Relaxed surfaces of YCu4Ge2 (P42/mnm)

Miller indices refer to the conventional cell with roughly a = 7.4 Å, c = 4.0 Å. A slab's termination, or an adsorbate's site, needn't be the most stable one. Unless it was free, the lattice is the bulk crystal's, which may come from another functional.

A (211) slab (24 Cu, 12 Ge and 6 Y atoms), relaxed in RPBE:
42
Lattice="8.4836 0 0 -3.7707 10.2829 0 0 0 22.1481" pbc="T T F"
Ge 4.18 1.911 7.786
Cu 1.721 10.143 7.89
Ge -0.048 1.553 7.975
Cu 3.035 7.685 8.193
Cu 1.983 2.904 8.361
Ge 0.689 7.989 8.439
Y -1.478 9.983 8.508
Y 4.636 4.768 8.62
Cu 1.449 5.655 8.631
Cu -0.398 3.897 8.666
Cu -1.108 6.378 8.967
Ge 5.274 7.645 9.072
Cu 6.252 2.003 9.195
Cu 3.894 9.899 9.255
Cu 3.709 2.15 10.277
Cu 1.233 10.095 10.341
Ge 2.372 4.293 10.443
Ge 6.624 4.119 10.637
Cu -0.262 8.04 10.879
Cu 0.18 5.459 11.017
Y 0.471 2.117 11.074
Y 2.828 7.259 11.074
Cu -3.008 9.059 11.131
Cu 5.917 6.478 11.269
Ge 2.802 0.116 11.512
Ge 3.283 10.224 11.705
Cu 4.422 4.422 11.807
Cu 5.717 2.084 11.871
Cu 1.761 4.619 12.893
Cu 3.174 2.232 12.953
Ge 0.381 6.872 13.076
Cu -1.721 8.139 13.181
Cu 1.34 0.338 13.482
Cu 4.207 8.862 13.517
Y 1.019 9.75 13.528
Y -1.351 4.534 13.64
Ge 4.966 6.528 13.709
Cu 7.443 1.33 13.787
Cu 2.62 6.832 13.955
Ge 0.99 2.682 14.173
Cu 3.934 4.375 14.259
Ge 5.246 2.323 14.362

A (211) slab with H added as an adsorbate (24 Cu, 12 Ge, 1 H and 6 Y atoms), relaxed in RPBE with the first 23 atoms held:
43
Lattice="8.4836 0 0 -3.7707 10.2829 0 0 0 22.1481" pbc="T T F"
Ge 4.18 1.911 6.536
Cu 1.721 10.143 6.64
Ge -0.048 1.553 6.725
Cu 3.035 7.685 6.943
Cu 1.983 2.904 7.111
Ge 0.689 7.989 7.189
Y -1.478 9.983 7.258
Cu -0.398 3.897 7.416
Y 4.636 4.768 7.37
Cu 1.449 5.655 7.381
Cu -1.108 6.378 7.717
Ge 5.274 7.645 7.822
Cu 6.252 2.003 7.945
Cu 3.894 9.899 8.005
Cu 3.709 2.15 9.027
Cu 1.233 10.095 9.091
Ge 2.372 4.293 9.193
Ge 6.624 4.119 9.387
Cu -0.262 8.04 9.629
Y 0.471 2.117 9.824
Cu 0.18 5.459 9.767
Y 2.828 7.259 9.824
Cu 5.917 6.478 10.019
Cu -2.995 9.057 9.851
Ge 2.794 0.124 10.236
Ge 3.316 10.195 10.488
Cu 5.716 2.062 10.62
Cu 4.411 4.396 10.563
Cu 1.74 4.612 11.628
Cu 3.173 2.16 11.698
Ge 0.331 6.857 11.819
Cu -1.777 8.067 12.052
Cu 1.361 0.308 12.29
Cu 4.225 8.815 12.334
Y 1.01 9.721 12.253
Y -1.356 4.485 12.386
Ge 4.867 6.368 12.384
Cu 7.442 1.34 12.533
Cu 2.565 6.839 12.697
Ge 1.009 2.677 12.92
Cu 3.848 4.255 13.021
Ge 5.239 2.274 13.132
H -2.675 9.138 13.126

A (211) slab with H added as an adsorbate (24 Cu, 12 Ge, 1 H and 6 Y atoms), relaxed in RPBE with the first 23 atoms held:
43
Lattice="8.4836 0 0 -3.7707 10.2829 0 0 0 22.1481" pbc="T T F"
Ge 4.18 1.911 6.536
Cu 1.721 10.143 6.64
Ge -0.048 1.553 6.725
Cu 3.035 7.685 6.943
Cu 1.983 2.904 7.111
Ge 0.689 7.989 7.189
Y -1.478 9.983 7.258
Cu -0.398 3.897 7.416
Y 4.636 4.768 7.37
Cu 1.449 5.655 7.381
Cu -1.108 6.378 7.717
Ge 5.274 7.645 7.822
Cu 6.252 2.003 7.945
Cu 3.894 9.899 8.005
Cu 3.709 2.15 9.027
Cu 1.233 10.095 9.091
Ge 2.372 4.293 9.193
Ge 6.624 4.119 9.387
Cu -0.262 8.04 9.629
Y 0.471 2.117 9.824
Cu 0.18 5.459 9.767
Y 2.828 7.259 9.824
Cu 5.917 6.478 10.019
Cu -3.014 9.066 9.879
Ge 2.805 0.112 10.239
Ge 3.27 10.219 10.441
Cu 4.423 4.419 10.535
Cu 5.713 2.087 10.613
Cu 1.765 4.637 11.633
Cu 3.178 2.242 11.665
Ge 0.381 6.872 11.829
Cu -1.72 8.146 11.914
Cu 1.32 0.325 12.183
Y -1.404 4.585 12.347
Cu 4.186 8.891 12.278
Y 1.013 9.771 12.26
Cu 7.415 1.33 12.511
Ge 4.968 6.587 12.502
Cu 2.614 6.858 12.707
Ge 0.985 2.677 12.905
Cu 3.948 4.418 12.973
Ge 5.233 2.349 13.108
H 1.295 2.703 14.436

A (211) slab with CO added as an adsorbate (1 C, 24 Cu, 12 Ge, 1 O and 6 Y atoms), relaxed in RPBE with the first 23 atoms held:
44
Lattice="8.4836 0 0 -3.7707 10.2829 0 0 0 22.1481" pbc="T T F"
Ge 4.18 1.911 6.536
Cu 1.721 10.143 6.64
Ge -0.048 1.553 6.725
Cu 3.035 7.685 6.943
Cu 1.983 2.904 7.111
Ge 0.689 7.989 7.189
Y -1.478 9.983 7.258
Cu -0.398 3.897 7.416
Y 4.636 4.768 7.37
Cu 1.449 5.655 7.381
Cu -1.108 6.378 7.717
Ge 5.274 7.645 7.822
Cu 6.252 2.003 7.945
Cu 3.894 9.899 8.005
Cu 3.709 2.15 9.027
Cu 1.233 10.095 9.091
Ge 2.372 4.293 9.193
Ge 6.624 4.119 9.387
Cu -0.262 8.04 9.629
Y 0.471 2.117 9.824
Cu 0.18 5.459 9.767
Y 2.828 7.259 9.824
Cu 5.917 6.478 10.019
Cu -3.005 9.061 9.878
Ge 2.801 0.118 10.259
Ge 3.283 10.229 10.451
Cu 5.723 2.089 10.628
Cu 4.419 4.407 10.553
Cu 3.179 2.231 11.695
Cu 1.778 4.667 11.654
Ge 0.412 6.881 11.799
Cu -1.729 8.111 11.932
Cu 1.348 0.335 12.235
Ge 4.877 6.514 12.347
Cu 4.21 8.882 12.261
Y 1.015 9.764 12.273
Y -1.35 4.563 12.378
Cu 7.454 1.337 12.541
Ge 1.001 2.7 12.908
Cu 3.923 4.362 13.017
Cu 2.56 6.901 13.02
Ge 5.257 2.337 13.118
C 2.238 7.058 14.851
O 2.056 7.162 15.986

A (211) slab with CO added as an adsorbate (1 C, 24 Cu, 12 Ge, 1 O and 6 Y atoms), relaxed in RPBE with the first 23 atoms held:
44
Lattice="8.4836 0 0 -3.7707 10.2829 0 0 0 22.1481" pbc="T T F"
Ge 4.18 1.911 6.536
Cu 1.721 10.143 6.64
Ge -0.048 1.553 6.725
Cu 3.035 7.685 6.943
Cu 1.983 2.904 7.111
Ge 0.689 7.989 7.189
Y -1.478 9.983 7.258
Cu -0.398 3.897 7.416
Y 4.636 4.768 7.37
Cu 1.449 5.655 7.381
Cu -1.108 6.378 7.717
Ge 5.274 7.645 7.822
Cu 6.252 2.003 7.945
Cu 3.894 9.899 8.005
Cu 3.709 2.15 9.027
Cu 1.233 10.095 9.091
Ge 2.372 4.293 9.193
Ge 6.624 4.119 9.387
Cu -0.262 8.04 9.629
Y 0.471 2.117 9.824
Cu 0.18 5.459 9.767
Y 2.828 7.259 9.824
Cu 5.917 6.478 10.019
Cu -3.004 9.068 9.873
Ge 2.807 0.117 10.267
Ge 3.271 10.222 10.47
Cu 5.719 2.084 10.622
Cu 4.421 4.406 10.554
Cu 3.188 2.231 11.696
Cu 1.785 4.686 11.659
Ge 0.394 6.875 11.784
Cu -1.728 8.126 11.926
Cu 1.357 0.349 12.243
Cu 4.244 8.884 12.253
Y -1.342 4.567 12.382
Ge 4.898 6.513 12.37
Y 1.002 9.77 12.352
Cu 7.463 1.367 12.521
Ge 1.016 2.712 12.907
Cu 3.908 4.381 13.016
Cu 2.573 6.934 12.96
Ge 5.263 2.365 13.107
C 1.897 7.91 14.405
O 1.353 8.862 14.848

A (211) slab with CO added as an adsorbate (1 C, 24 Cu, 12 Ge, 1 O and 6 Y atoms), relaxed in RPBE with the first 23 atoms held:
44
Lattice="8.4836 0 0 -3.7707 10.2829 0 0 0 22.1481" pbc="T T F"
Ge 4.18 1.911 6.536
Cu 1.721 10.143 6.64
Ge -0.048 1.553 6.725
Cu 3.035 7.685 6.943
Cu 1.983 2.904 7.111
Ge 0.689 7.989 7.189
Y -1.478 9.983 7.258
Cu -0.398 3.897 7.416
Y 4.636 4.768 7.37
Cu 1.449 5.655 7.381
Cu -1.108 6.378 7.717
Ge 5.274 7.645 7.822
Cu 6.252 2.003 7.945
Cu 3.894 9.899 8.005
Cu 3.709 2.15 9.027
Cu 1.233 10.095 9.091
Ge 2.372 4.293 9.193
Ge 6.624 4.119 9.387
Cu -0.262 8.04 9.629
Y 0.471 2.117 9.824
Cu 0.18 5.459 9.767
Y 2.828 7.259 9.824
Cu 5.917 6.478 10.019
Cu -2.992 9.049 9.91
Ge 2.784 0.143 10.215
Ge 3.294 10.22 10.455
Cu 5.721 2.082 10.626
Cu 4.418 4.431 10.566
Cu 1.752 4.572 11.629
Cu 3.185 2.192 11.685
Ge 0.368 6.845 11.805
Cu -1.742 8.069 12.095
Cu 4.124 8.797 12.247
Y 0.989 9.73 12.253
Cu 1.409 0.277 12.361
Y -1.343 4.489 12.395
Ge 4.901 6.422 12.405
Cu 7.456 1.293 12.537
Cu 2.577 6.779 12.722
Ge 1.009 2.649 12.938
Cu 3.899 4.287 13.024
Ge 5.265 2.28 13.126
C -1.763 9.335 13.734
O -1.57 9.147 14.881

A (221) slab (64 Cu, 32 Ge and 16 Y atoms), relaxed in RPBE:
112
Lattice="10.9524 0 0 0.7305 18.5292 0 0 0 24.1251" pbc="T T F"
Ge 1.474 6.815 7.842
Ge 7.373 16.162 7.792
Y 11.612 18.452 7.889
Ge 0.371 2.709 8.536
Ge 3.273 17.363 8.563
Y 9.922 5.355 8.736
Ge 8.406 7.953 8.715
Cu 2.43 8.935 8.737
Ge 6.185 12.122 8.673
Y 4.784 14.781 8.675
Cu 9.714 15.867 8.659
Cu 8.381 18.277 8.661
Cu 1.993 4.624 8.824
Cu 3.77 6.513 8.759
Cu 10.847 8.386 8.836
Cu 7.85 13.978 8.804
Cu 5.781 17.75 8.832
Cu 8.91 2.13 8.92
Cu 3.826 11.373 8.922
Cu 1.49 15.632 8.874
Cu 6.532 6.372 8.972
Ge 2.257 13.265 9.122
Cu 10.779 13.527 9.141
Cu 6.215 1.843 9.221
Ge 7.308 4.029 9.222
Cu 1.119 11.139 9.183
Cu 4.9 4.222 9.251
Y 8.744 10.835 9.819
Y 2.884 1.585 9.865
Ge 4.519 8.521 9.974
Ge 10.238 17.753 10.258
Cu 5.625 10.671 10.63
Cu 10.692 1.401 10.713
Cu 6.912 8.325 10.67
Cu 1.789 17.517 10.727
Cu 0.741 3.766 10.917
Ge 11.276 9.663 10.932
Ge 9.108 13.625 10.92
Y 7.62 16.281 10.935
Cu 4.332 17.128 10.924
Ge 5.393 0.389 11.023
Cu 7.929 0.98 11.04
Ge 3.21 4.366 10.986
Cu 5.031 6.258 11.038
Y 1.772 7.012 11.018
Cu 9.502 7.858 11.018
Cu 2.89 10.191 10.993
Cu 6.643 13.075 11
Cu 10.926 15.464 10.969
Cu 3.962 12.725 11.147
Cu 2.655 14.984 11.129
Cu 8.964 3.465 11.194
Cu 7.751 5.8 11.2
Ge 5.072 14.885 11.725
Ge 10.179 5.557 11.776
Y 0.758 12.486 12.022
Y 5.814 3.224 12.104
Ge 7.345 10.152 12.35
Ge 1.5 0.825 12.401
Cu 9.773 9.909 12.925
Cu 8.561 12.245 12.931
Cu 3.917 0.726 12.996
Cu 2.61 2.985 12.978
Cu 10.881 2.635 13.125
Cu 3.682 5.518 13.132
Cu 8.022 7.852 13.107
Y 4.8 8.698 13.107
Cu 1.541 9.452 13.087
Ge 3.362 11.344 13.139
Cu 9.596 14.73 13.085
Ge 1.178 15.32 13.102
Cu 6.599 0.246 13.156
Ge 8.417 2.085 13.205
Ge 6.249 6.046 13.193
Cu 5.831 11.944 13.208
Cu 2.971 17.111 13.201
Y 10.635 17.958 13.19
Cu 6.833 14.309 13.412
Cu 5.513 16.722 13.398
Cu 0.947 5.039 13.496
Cu 10.612 7.385 13.455
Ge 8.017 16.486 13.867
Ge 2.053 7.189 14.151
Y 8.781 4.875 14.306
Y 3.688 14.124 14.26
Cu 5.453 4.57 14.942
Cu 1.672 11.488 14.874
Ge 10.217 11.681 14.903
Cu 11.309 13.867 14.904
Cu 6.746 2.183 14.984
Ge 4.315 2.444 15.003
Cu 2.746 4.336 15.204
Cu 10.992 9.338 15.153
Cu 8.614 13.58 15.205
Cu 5.082 0.078 15.251
Cu 9.675 1.732 15.321
Cu 6.678 7.324 15.289
Cu 4.578 11.086 15.301
Cu 1.522 16.489 15.294
Cu 4.142 6.775 15.388
Ge 9.119 7.757 15.41
Cu 2.801 9.197 15.366
Y 7.603 10.355 15.39
Y 1.788 0.928 15.45
Ge 0.387 3.587 15.452
Cu 9.873 15.962 15.464
Cu 8.541 18.372 15.466
Ge 6.201 13.001 15.589
Ge 4.03 16.876 15.563
Y 6.643 15.787 16.236
Ge 5.098 8.894 16.283
Ge 10.881 18.077 16.333

A (221) slab with H added as an adsorbate (64 Cu, 32 Ge, 1 H and 16 Y atoms), relaxed in RPBE with the first 63 atoms held:
113
Lattice="10.9524 0 0 0.7305 18.5292 0 0 0 24.1251" pbc="T T F"
Ge 7.373 16.162 6.542
Ge 1.474 6.815 6.592
Y 11.612 18.452 6.639
Ge 0.371 2.709 7.286
Ge 3.273 17.363 7.313
Ge 6.185 12.122 7.423
Y 4.784 14.781 7.425
Cu 9.714 15.867 7.409
Cu 8.381 18.277 7.411
Y 9.922 5.355 7.486
Cu 3.77 6.513 7.509
Ge 8.406 7.953 7.465
Cu 2.43 8.935 7.487
Cu 1.993 4.624 7.574
Cu 10.847 8.386 7.586
Cu 7.85 13.978 7.554
Cu 1.49 15.632 7.624
Cu 5.781 17.75 7.582
Cu 8.91 2.13 7.67
Cu 6.532 6.372 7.722
Cu 3.826 11.373 7.672
Cu 1.119 11.139 7.933
Ge 2.257 13.265 7.872
Cu 10.779 13.527 7.891
Cu 6.215 1.843 7.971
Ge 7.308 4.029 7.972
Cu 4.9 4.222 8.001
Y 2.884 1.585 8.615
Y 8.744 10.835 8.569
Ge 4.519 8.521 8.724
Ge 10.238 17.753 9.008
Cu 6.912 8.325 9.42
Cu 5.625 10.671 9.38
Cu 10.692 1.401 9.463
Cu 1.789 17.517 9.477
Cu 0.741 3.766 9.667
Ge 3.21 4.366 9.736
Ge 11.276 9.663 9.682
Cu 2.89 10.191 9.743
Ge 9.108 13.625 9.67
Cu 10.926 15.464 9.719
Y 7.62 16.281 9.685
Cu 4.332 17.128 9.674
Ge 5.393 0.389 9.773
Cu 7.929 0.98 9.79
Cu 5.031 6.258 9.788
Y 1.772 7.012 9.768
Cu 9.502 7.858 9.768
Cu 6.643 13.075 9.75
Cu 8.964 3.465 9.944
Cu 7.751 5.8 9.95
Cu 3.962 12.725 9.897
Cu 2.655 14.984 9.879
Ge 10.179 5.557 10.526
Ge 5.072 14.885 10.475
Y 0.758 12.486 10.772
Y 5.814 3.224 10.854
Ge 7.345 10.152 11.1
Ge 1.5 0.825 11.151
Cu 3.917 0.726 11.746
Cu 2.61 2.985 11.728
Cu 9.773 9.909 11.675
Cu 8.561 12.245 11.681
Cu 1.539 9.448 11.833
Cu 9.589 14.733 11.826
Cu 6.602 0.258 11.909
Cu 10.878 2.632 11.877
Cu 3.679 5.529 11.881
Ge 6.249 6.044 11.935
Cu 8.016 7.853 11.854
Y 4.798 8.696 11.855
Ge 3.361 11.344 11.89
Ge 1.165 15.317 11.85
Cu 2.962 17.098 11.924
Ge 8.417 2.088 11.954
Cu 5.83 11.95 11.957
Y 10.608 17.966 11.955
Cu 0.935 5.036 12.243
Cu 10.603 7.38 12.211
Cu 6.832 14.317 12.163
Cu 5.523 16.747 12.157
Ge 8.03 16.489 12.588
Ge 2.042 7.183 12.908
Y 3.682 14.132 13.011
Y 8.773 4.881 13.061
Cu 1.662 11.486 13.618
Cu 11.306 13.862 13.648
Cu 6.739 2.262 13.692
Ge 4.291 2.467 13.723
Cu 5.431 4.6 13.704
Ge 10.205 11.686 13.654
Cu 10.989 9.341 13.901
Cu 2.728 4.353 13.952
Cu 6.662 7.322 14.036
Cu 8.605 13.589 13.954
Cu 1.509 16.5 14.027
Cu 5.076 0.117 14.105
Cu 9.637 1.734 14.072
Cu 2.795 9.203 14.105
Y 7.593 10.361 14.145
Cu 4.575 11.093 14.051
Y 1.773 0.931 14.186
Ge 0.367 3.587 14.202
Cu 4.124 6.789 14.151
Ge 9.104 7.771 14.155
Cu 9.869 15.957 14.21
Ge 6.19 13.009 14.33
Ge 4.006 16.877 14.271
Cu 8.487 18.332 14.349
Ge 5.09 8.903 15.032
Y 6.65 15.844 14.972
Ge 10.874 18.081 15.067
H 7.013 18.131 15.225

A (221) slab with H added as an adsorbate (64 Cu, 32 Ge, 1 H and 16 Y atoms), relaxed in RPBE with the first 63 atoms held:
113
Lattice="10.9524 0 0 0.7305 18.5292 0 0 0 24.1251" pbc="T T F"
Ge 7.373 16.162 6.542
Ge 1.474 6.815 6.592
Y 11.612 18.452 6.639
Ge 0.371 2.709 7.286
Ge 3.273 17.363 7.313
Ge 6.185 12.122 7.423
Y 4.784 14.781 7.425
Cu 9.714 15.867 7.409
Cu 8.381 18.277 7.411
Y 9.922 5.355 7.486
Cu 3.77 6.513 7.509
Ge 8.406 7.953 7.465
Cu 2.43 8.935 7.487
Cu 1.993 4.624 7.574
Cu 10.847 8.386 7.586
Cu 7.85 13.978 7.554
Cu 1.49 15.632 7.624
Cu 5.781 17.75 7.582
Cu 8.91 2.13 7.67
Cu 6.532 6.372 7.722
Cu 3.826 11.373 7.672
Cu 1.119 11.139 7.933
Ge 2.257 13.265 7.872
Cu 10.779 13.527 7.891
Cu 6.215 1.843 7.971
Ge 7.308 4.029 7.972
Cu 4.9 4.222 8.001
Y 2.884 1.585 8.615
Y 8.744 10.835 8.569
Ge 4.519 8.521 8.724
Ge 10.238 17.753 9.008
Cu 6.912 8.325 9.42
Cu 5.625 10.671 9.38
Cu 10.692 1.401 9.463
Cu 1.789 17.517 9.477
Cu 0.741 3.766 9.667
Ge 3.21 4.366 9.736
Ge 11.276 9.663 9.682
Cu 2.89 10.191 9.743
Ge 9.108 13.625 9.67
Cu 10.926 15.464 9.719
Y 7.62 16.281 9.685
Cu 4.332 17.128 9.674
Ge 5.393 0.389 9.773
Cu 7.929 0.98 9.79
Cu 5.031 6.258 9.788
Y 1.772 7.012 9.768
Cu 9.502 7.858 9.768
Cu 6.643 13.075 9.75
Cu 8.964 3.465 9.944
Cu 7.751 5.8 9.95
Cu 3.962 12.725 9.897
Cu 2.655 14.984 9.879
Ge 10.179 5.557 10.526
Ge 5.072 14.885 10.475
Y 0.758 12.486 10.772
Y 5.814 3.224 10.854
Ge 7.345 10.152 11.1
Ge 1.5 0.825 11.151
Cu 3.917 0.726 11.746
Cu 2.61 2.985 11.728
Cu 9.773 9.909 11.675
Cu 8.561 12.245 11.681
Cu 1.543 9.45 11.835
Cu 9.598 14.728 11.839
Cu 6.601 0.255 11.908
Ge 8.426 2.086 11.943
Cu 10.886 2.636 11.878
Cu 3.69 5.513 11.883
Ge 6.255 6.044 11.938
Cu 8.022 7.853 11.856
Y 4.802 8.697 11.857
Ge 3.365 11.345 11.885
Ge 1.174 15.326 11.852
Cu 2.973 17.108 11.945
Cu 5.832 11.941 11.957
Y 10.64 17.964 12.006
Cu 5.509 16.72 12.148
Cu 0.949 5.038 12.25
Cu 10.611 7.379 12.209
Cu 6.832 14.303 12.158
Ge 8.003 16.486 12.605
Ge 2.059 7.187 12.892
Y 3.683 14.124 13.012
Y 8.789 4.868 13.064
Cu 1.68 11.481 13.626
Ge 10.223 11.674 13.646
Cu 11.329 13.848 13.649
Cu 6.777 2.2 13.74
Cu 5.476 4.587 13.702
Ge 4.355 2.458 13.757
Cu 10.996 9.331 13.903
Cu 5.085 0.082 14.001
Cu 2.757 4.33 13.954
Cu 6.678 7.312 14.041
Cu 4.575 11.083 14.05
Cu 8.614 13.564 13.953
Cu 1.554 16.464 14.048
Cu 9.661 1.769 14.076
Cu 4.141 6.773 14.137
Cu 2.801 9.191 14.115
Y 7.601 10.35 14.14
Y 1.857 0.968 14.151
Ge 0.393 3.591 14.21
Ge 9.115 7.757 14.158
Cu 9.875 15.922 14.186
Cu 8.512 18.381 14.204
Ge 6.199 12.997 14.337
Ge 4.034 16.876 14.317
Ge 5.1 8.89 15.031
Y 6.643 15.78 14.975
Ge 10.886 18.076 15.035
H 10.927 18.081 16.595

A (221) slab with H added as an adsorbate (64 Cu, 32 Ge, 1 H and 16 Y atoms), relaxed in RPBE with the first 63 atoms held:
113
Lattice="10.9524 0 0 0.7305 18.5292 0 0 0 24.1251" pbc="T T F"
Ge 7.373 16.162 6.542
Ge 1.474 6.815 6.592
Y 11.612 18.452 6.639
Ge 0.371 2.709 7.286
Ge 3.273 17.363 7.313
Ge 6.185 12.122 7.423
Y 4.784 14.781 7.425
Cu 9.714 15.867 7.409
Cu 8.381 18.277 7.411
Y 9.922 5.355 7.486
Cu 3.77 6.513 7.509
Ge 8.406 7.953 7.465
Cu 2.43 8.935 7.487
Cu 1.993 4.624 7.574
Cu 10.847 8.386 7.586
Cu 7.85 13.978 7.554
Cu 1.49 15.632 7.624
Cu 5.781 17.75 7.582
Cu 8.91 2.13 7.67
Cu 6.532 6.372 7.722
Cu 3.826 11.373 7.672
Cu 1.119 11.139 7.933
Ge 2.257 13.265 7.872
Cu 10.779 13.527 7.891
Cu 6.215 1.843 7.971
Ge 7.308 4.029 7.972
Cu 4.9 4.222 8.001
Y 2.884 1.585 8.615
Y 8.744 10.835 8.569
Ge 4.519 8.521 8.724
Ge 10.238 17.753 9.008
Cu 6.912 8.325 9.42
Cu 5.625 10.671 9.38
Cu 10.692 1.401 9.463
Cu 1.789 17.517 9.477
Cu 0.741 3.766 9.667
Ge 3.21 4.366 9.736
Ge 11.276 9.663 9.682
Cu 2.89 10.191 9.743
Ge 9.108 13.625 9.67
Cu 10.926 15.464 9.719
Y 7.62 16.281 9.685
Cu 4.332 17.128 9.674
Ge 5.393 0.389 9.773
Cu 7.929 0.98 9.79
Cu 5.031 6.258 9.788
Y 1.772 7.012 9.768
Cu 9.502 7.858 9.768
Cu 6.643 13.075 9.75
Cu 8.964 3.465 9.944
Cu 7.751 5.8 9.95
Cu 3.962 12.725 9.897
Cu 2.655 14.984 9.879
Ge 10.179 5.557 10.526
Ge 5.072 14.885 10.475
Y 0.758 12.486 10.772
Y 5.814 3.224 10.854
Ge 7.345 10.152 11.1
Ge 1.5 0.825 11.151
Cu 3.917 0.726 11.746
Cu 2.61 2.985 11.728
Cu 9.773 9.909 11.675
Cu 8.561 12.245 11.681
Cu 8.024 7.851 11.843
Cu 1.551 9.418 11.801
Cu 9.604 14.713 11.843
Cu 6.601 0.242 11.909
Cu 10.881 2.635 11.875
Cu 3.688 5.515 11.877
Ge 6.251 6.043 11.943
Y 4.79 8.699 11.861
Ge 3.332 11.336 11.908
Cu 5.812 11.942 11.943
Ge 1.175 15.32 11.853
Cu 2.966 17.112 11.949
Y 10.63 17.957 11.94
Ge 8.414 2.094 11.956
Cu 5.512 16.723 12.148
Cu 0.951 5.043 12.243
Cu 10.64 7.412 12.209
Cu 6.818 14.306 12.161
Ge 8.017 16.473 12.617
Ge 2.084 7.184 12.873
Y 3.675 14.12 13.011
Y 8.795 4.888 13.053
Ge 10.181 11.738 13.567
Cu 6.746 2.175 13.735
Cu 5.449 4.565 13.686
Cu 1.655 11.442 13.705
Cu 11.324 13.88 13.667
Ge 4.315 2.44 13.764
Cu 2.747 4.33 13.948
Cu 5.082 0.077 14.003
Cu 6.693 7.346 14.021
Cu 11.003 9.37 13.981
Cu 4.586 11.079 14.043
Cu 8.586 13.598 13.955
Cu 1.519 16.484 14.044
Cu 9.669 1.735 14.07
Cu 4.144 6.777 14.143
Ge 9.133 7.786 14.141
Y 7.595 10.373 14.128
Y 1.782 0.931 14.202
Ge 0.386 3.589 14.198
Cu 2.77 9.169 14.234
Cu 9.873 15.97 14.217
Cu 8.541 18.366 14.216
Ge 6.184 13.01 14.339
Ge 4.022 16.878 14.305
H 1.426 10.054 14.832
Ge 5.108 8.89 15.021
Y 6.628 15.797 14.986
Ge 10.887 18.082 15.079

A (221) slab with CO added as an adsorbate (1 C, 64 Cu, 32 Ge, 1 O and 16 Y atoms), relaxed in RPBE with the first 63 atoms held:
114
Lattice="10.9524 0 0 0.7305 18.5292 0 0 0 24.1251" pbc="T T F"
Ge 7.373 16.162 6.542
Ge 1.474 6.815 6.592
Y 11.612 18.452 6.639
Ge 0.371 2.709 7.286
Ge 3.273 17.363 7.313
Ge 6.185 12.122 7.423
Y 4.784 14.781 7.425
Cu 9.714 15.867 7.409
Cu 8.381 18.277 7.411
Y 9.922 5.355 7.486
Cu 3.77 6.513 7.509
Ge 8.406 7.953 7.465
Cu 2.43 8.935 7.487
Cu 1.993 4.624 7.574
Cu 10.847 8.386 7.586
Cu 7.85 13.978 7.554
Cu 1.49 15.632 7.624
Cu 5.781 17.75 7.582
Cu 8.91 2.13 7.67
Cu 6.532 6.372 7.722
Cu 3.826 11.373 7.672
Cu 1.119 11.139 7.933
Ge 2.257 13.265 7.872
Cu 10.779 13.527 7.891
Cu 6.215 1.843 7.971
Ge 7.308 4.029 7.972
Cu 4.9 4.222 8.001
Y 2.884 1.585 8.615
Y 8.744 10.835 8.569
Ge 4.519 8.521 8.724
Ge 10.238 17.753 9.008
Cu 6.912 8.325 9.42
Cu 5.625 10.671 9.38
Cu 10.692 1.401 9.463
Cu 1.789 17.517 9.477
Cu 0.741 3.766 9.667
Ge 3.21 4.366 9.736
Ge 11.276 9.663 9.682
Cu 2.89 10.191 9.743
Ge 9.108 13.625 9.67
Cu 10.926 15.464 9.719
Y 7.62 16.281 9.685
Cu 4.332 17.128 9.674
Ge 5.393 0.389 9.773
Cu 7.929 0.98 9.79
Cu 5.031 6.258 9.788
Y 1.772 7.012 9.768
Cu 9.502 7.858 9.768
Cu 6.643 13.075 9.75
Cu 8.964 3.465 9.944
Cu 7.751 5.8 9.95
Cu 3.962 12.725 9.897
Cu 2.655 14.984 9.879
Ge 10.179 5.557 10.526
Ge 5.072 14.885 10.475
Y 0.758 12.486 10.772
Y 5.814 3.224 10.854
Ge 7.345 10.152 11.1
Ge 1.5 0.825 11.151
Cu 3.917 0.726 11.746
Cu 2.61 2.985 11.728
Cu 9.773 9.909 11.675
Cu 8.561 12.245 11.681
Cu 1.538 9.448 11.834
Cu 9.59 14.74 11.835
Cu 6.603 0.256 11.922
Ge 8.421 2.084 11.949
Cu 10.881 2.626 11.881
Cu 3.677 5.526 11.879
Ge 6.248 6.043 11.936
Cu 8.016 7.852 11.858
Y 4.799 8.694 11.854
Ge 3.361 11.341 11.885
Ge 1.173 15.315 11.852
Cu 2.96 17.106 11.939
Y 10.617 17.962 11.948
Cu 5.831 11.945 11.955
Cu 0.942 5.028 12.241
Cu 10.602 7.373 12.211
Cu 6.839 14.317 12.159
Cu 5.523 16.747 12.162
Ge 8.025 16.504 12.61
Ge 2.041 7.182 12.904
Y 3.69 14.123 13.007
Y 8.774 4.876 13.063
Cu 1.67 11.48 13.622
Cu 11.305 13.86 13.649
Cu 6.753 2.258 13.697
Ge 4.309 2.456 13.701
Cu 5.439 4.592 13.7
Ge 10.215 11.676 13.653
Cu 10.987 9.329 13.901
Cu 2.734 4.342 13.956
Cu 6.666 7.31 14.04
Cu 4.574 11.076 14.044
Cu 8.615 13.577 13.955
Cu 1.511 16.489 14.035
Cu 5.07 0.097 14.132
Cu 9.646 1.735 14.077
Cu 4.126 6.775 14.143
Cu 2.795 9.192 14.11
Y 7.602 10.341 14.141
Y 1.779 0.935 14.193
Ge 0.367 3.589 14.208
Ge 9.108 7.751 14.162
Cu 9.877 15.964 14.217
Ge 6.2 12.978 14.327
Ge 4.018 16.859 14.281
Cu 8.505 18.338 14.379
Ge 5.09 8.889 15.03
Y 6.641 15.751 14.987
Ge 10.901 18.091 15.085
C 7.075 18.381 15.737
O 6.175 0.046 16.895
